Relaxed structures: Fm-3m LaBi(100) on Pm-3m HoRh(110)

3 cells of LaBi(100) on 4 of HoRh(110), with [001] along [001]; the film is strained by +1.8% and −4.0% in the plane and +0.4% along its normal. The learned potential PET-MAD placed the film on the substrate, for up to three pairs of terminations. DFT then relaxed up to 6 Å on each side of the interface, with the rest of the substrate held and the rest of the film rigid, and the same atoms of each slab alone.

The interface (12 Bi, 20 Ho, 12 La and 20 Rh atoms), relaxed in r2SCAN+rVV10:
64
Lattice="-6.7485 0 0 -3.3742 -9.5438 0 0 0 35.84" pbc="T T F"
Ho -6.747 -4.773 6.662
Ho -3.373 -4.773 6.662
Ho -6.747 -0.001 6.662
Ho -3.373 -0.001 6.662
Rh -8.433 -7.166 6.929
Rh -5.059 -7.166 6.929
Rh -5.059 -2.394 6.929
Rh -1.685 -2.394 6.929
Rh -8.435 -4.775 9.067
Rh -5.061 -4.775 9.067
Rh -5.061 -0.003 9.067
Rh -1.687 -0.003 9.067
Ho -6.746 -7.16 9.153
Ho -3.372 -7.16 9.153
Ho -6.746 -2.388 9.153
Ho -3.372 -2.388 9.153
Rh -8.436 -7.158 11.568
Rh -5.061 -7.158 11.568
Ho -6.749 -4.772 11.568
Ho -3.374 -4.772 11.568
Rh -5.061 -2.386 11.568
Rh -1.687 -2.386 11.568
Ho -3.374 0 11.568
Ho 0 0 11.568
Ho -6.749 -7.17 13.944
Ho -3.376 -7.17 13.942
Ho -6.751 -2.38 13.949
Ho -3.376 -2.38 13.947
Rh -5.062 -4.797 13.964
Rh -1.689 -4.752 13.963
Rh -5.063 -0.004 13.959
Rh -1.689 -0.004 13.974
Rh -8.44 -7.041 16.192
Rh -5.062 -2.522 16.201
Rh -5.063 -7.357 16.276
Ho -6.752 -4.78 16.325
Ho -3.377 -4.781 16.326
Rh -1.691 -2.193 16.284
Ho -6.695 -0.001 16.37
Ho -3.434 -0.006 16.37
Bi -5.065 -6.369 18.892
Bi -1.692 -3.233 18.888
La -8.438 -6.489 19.081
La -5.068 -3.119 19.098
Bi -5.066 -0.032 19.263
La -1.691 -0.032 19.408
Bi -8.44 -6.396 22.444
La -5.066 -6.382 22.436
Bi -5.07 -3.226 22.448
La -1.696 -3.239 22.443
La -5.067 -0.04 22.523
Bi -1.693 -0.04 22.566
La -8.439 -6.404 25.812
Bi -5.072 -6.403 25.764
La -5.064 -3.223 25.812
Bi -1.697 -3.222 25.764
Bi -5.072 -0.041 25.764
La -1.69 -0.042 25.812
La -5.068 -6.398 28.979
La -1.694 -3.217 28.979
La -5.068 -0.036 28.979
Bi -8.442 -6.399 29.117
Bi -5.068 -3.217 29.117
Bi -1.694 -0.036 29.117

The strained slab of Fm-3m LaBi(100) alone (12 Bi and 12 La atoms), relaxed in r2SCAN+rVV10:
24
Lattice="-6.7485 0 0 -3.3742 -9.5438 0 0 0 23.04" pbc="T T F"
Bi -5.073 -6.425 6.49
Bi -1.699 -3.244 6.49
Bi -5.073 -0.063 6.489
La -8.447 -6.426 6.651
La -5.073 -3.244 6.651
La -1.699 -0.063 6.651
Bi -8.448 -6.427 9.896
La -5.074 -6.427 9.859
Bi -5.073 -3.246 9.896
La -1.699 -3.246 9.859
La -5.073 -0.064 9.857
Bi -1.699 -0.065 9.896
La -8.445 -6.429 13.214
Bi -5.077 -6.429 13.166
La -5.07 -3.248 13.214
Bi -1.703 -3.247 13.166
Bi -5.077 -0.066 13.166
La -1.696 -0.067 13.214
La -5.074 -6.423 16.381
La -1.7 -3.242 16.381
La -5.074 -0.061 16.381
Bi -8.448 -6.424 16.519
Bi -5.074 -3.243 16.519
Bi -1.7 -0.061 16.519
